Relaxed point defects in AcRbTa2O7 (P4/mmm)

Each is one defect in a periodic cell, named by the atoms that it adds and removes. Nearby atoms may have rearranged, and its site needn't be the most stable one. Unless it was free, the lattice is the bulk crystal's, which may come from another functional.

Rb in place of one Ac atom (Ac15O112Rb17Ta32, charge -2), relaxed in r2SCAN:
176
Lattice="-15.5903 0 0 0 -15.5903 0 -7.7952 -7.7952 11.3417" pbc="T T T"
O -9.741 -13.636 -0.001
O -5.85 -13.636 -0.001
O -2.052 -13.54 0
Ac -7.796 -11.691 -0.001
Ac -3.888 -11.702 -0.001
O -5.859 -9.73 -0.001
Ac -11.692 -7.794 -0.001
Ac -7.796 -7.794 -0.001
Ac -3.899 -7.794 -0.001
Ac -0.001 -7.794 -0.001
O -9.732 -5.858 -0.001
O -13.637 -5.85 -0.001
Ac -11.703 -3.886 -0.001
Ac -7.796 -3.897 -0.001
Ac -0.001 -3.838 -0.001
O -13.542 -2.049 -0.001
O -9.739 -1.952 -0.001
O -5.852 -1.952 -0.001
Ac -7.795 0.001 -0.001
Ac -3.841 0.002 -0.001
O -9.743 -15.589 1.939
O -5.846 -15.589 1.939
O -7.795 -13.64 1.926
O -9.727 -11.685 1.941
O -5.862 -11.685 1.941
O -15.59 -9.743 1.939
O -11.686 -9.725 1.941
O -7.795 -9.733 1.942
O -3.904 -9.725 1.941
O -13.642 -7.794 1.927
O -9.734 -7.794 1.942
O -5.855 -7.794 1.942
O -1.948 -7.793 1.926
O -11.686 -5.861 1.941
O -7.795 -5.853 1.942
O -3.904 -5.862 1.941
O -15.59 -5.844 1.939
O -9.727 -3.902 1.941
O -5.862 -3.902 1.941
O -7.795 -1.947 1.927
O -13.551 -15.589 2.005
O -2.039 -15.589 2.005
O -11.678 -13.614 1.955
O -3.913 -13.613 1.957
O -15.59 -13.548 2.004
O -13.614 -11.676 1.954
O -1.975 -11.676 1.955
O -13.614 -3.911 1.955
O -1.976 -3.911 1.955
O -15.59 -2.039 2.006
O -11.677 -1.972 1.954
O -3.912 -1.973 1.953
Ta -13.649 -13.648 2.352
Ta -9.746 -13.64 2.355
Ta -5.844 -13.64 2.355
Ta -1.941 -13.648 2.351
Ta -13.641 -9.745 2.355
Ta -9.743 -9.741 2.358
Ta -5.847 -9.741 2.358
Ta -1.949 -9.745 2.355
Ta -13.641 -5.842 2.355
Ta -9.743 -5.846 2.358
Ta -5.847 -5.846 2.358
Ta -1.949 -5.842 2.355
Ta -13.649 -1.94 2.351
Ta -9.746 -1.947 2.355
Ta -5.844 -1.947 2.355
Ta -1.941 -1.939 2.351
O -17.56 -17.558 4.141
O -13.62 -17.557 4.14
O -9.729 -17.539 4.143
O -5.86 -17.539 4.143
O -17.557 -13.621 4.14
O -13.622 -13.621 4.141
O -9.728 -13.64 4.143
O -5.863 -13.639 4.143
O -17.539 -9.727 4.143
O -13.64 -9.728 4.143
O -9.741 -9.74 4.145
O -5.849 -9.74 4.145
O -17.539 -5.861 4.143
O -13.64 -5.861 4.143
O -9.741 -5.848 4.145
O -5.849 -5.848 4.145
Rb -11.694 -15.59 5.641
Rb -3.897 -15.589 5.641
Rb -15.591 -11.693 5.641
Rb -15.591 -3.896 5.641
Rb -7.795 -19.488 5.699
Rb -15.591 -15.589 5.653
Rb -7.796 -15.589 5.67
Rb -11.693 -11.692 5.67
Rb -7.795 -11.691 5.699
Rb -3.898 -11.692 5.67
Rb -19.489 -7.794 5.699
Rb -15.591 -7.794 5.67
Rb -11.692 -7.794 5.699
Rb -7.795 -7.794 5.686
Rb -11.693 -3.896 5.67
Rb -3.898 -3.897 5.671
O -17.537 -17.535 7.194
O -13.646 -17.535 7.194
O -9.746 -17.522 7.197
O -5.847 -17.522 7.197
O -9.746 -13.657 7.197
O -5.847 -13.656 7.197
O -17.537 -13.643 7.194
O -13.646 -13.643 7.194
O -9.766 -9.763 7.199
O -5.826 -9.763 7.199
O -17.525 -9.744 7.197
O -13.658 -9.743 7.197
O -17.524 -5.845 7.197
O -13.659 -5.844 7.197
O -9.765 -5.825 7.198
O -5.828 -5.826 7.2
Ta -21.446 -21.443 8.989
Ta -17.542 -21.436 8.984
Ta -13.64 -21.436 8.984
Ta -9.738 -21.443 8.988
Ta -21.438 -17.541 8.984
Ta -17.539 -17.537 8.981
Ta -13.644 -17.537 8.981
Ta -9.745 -17.541 8.985
Ta -21.438 -13.638 8.984
Ta -17.539 -13.642 8.982
Ta -13.644 -13.642 8.981
Ta -9.745 -13.638 8.984
Ta -21.445 -9.736 8.988
Ta -17.543 -9.743 8.985
Ta -13.64 -9.743 8.985
Ta -9.738 -9.735 8.988
O -7.797 -21.345 9.335
O -7.796 -9.835 9.333
O -21.346 -7.795 9.334
O -9.837 -7.794 9.334
O -19.473 -21.409 9.384
O -15.591 -21.437 9.414
O -11.709 -21.409 9.384
O -21.412 -19.472 9.384
O -17.523 -19.481 9.399
O -13.659 -19.481 9.399
O -9.771 -19.472 9.385
O -19.483 -17.522 9.399
O -15.591 -17.53 9.397
O -11.7 -17.523 9.399
O -7.796 -17.538 9.4
O -21.438 -15.59 9.413
O -17.531 -15.59 9.397
O -13.652 -15.59 9.397
O -9.745 -15.59 9.413
O -19.482 -13.658 9.399
O -15.591 -13.65 9.397
O -11.7 -13.658 9.399
O -7.796 -13.641 9.4
O -21.411 -11.707 9.385
O -17.524 -11.698 9.399
O -13.659 -11.698 9.399
O -9.772 -11.707 9.384
O -19.474 -9.77 9.386
O -11.709 -9.77 9.386
O -15.591 -9.743 9.412
O -17.54 -7.794 9.4
O -13.643 -7.794 9.4
O -21.336 -21.335 11.338
Ac -19.499 -19.497 11.34
Ac -7.796 -19.543 11.341
O -21.433 -17.534 11.341
O -17.527 -17.526 11.34
O -9.749 -17.534 11.341
O -13.654 -13.653 11.341
O -9.749 -13.644 11.34
Ac -11.682 -11.681 11.341
O -9.843 -9.844 11.34
Ac -19.546 -7.793 11.34
Rb -7.796 -7.794 11.34
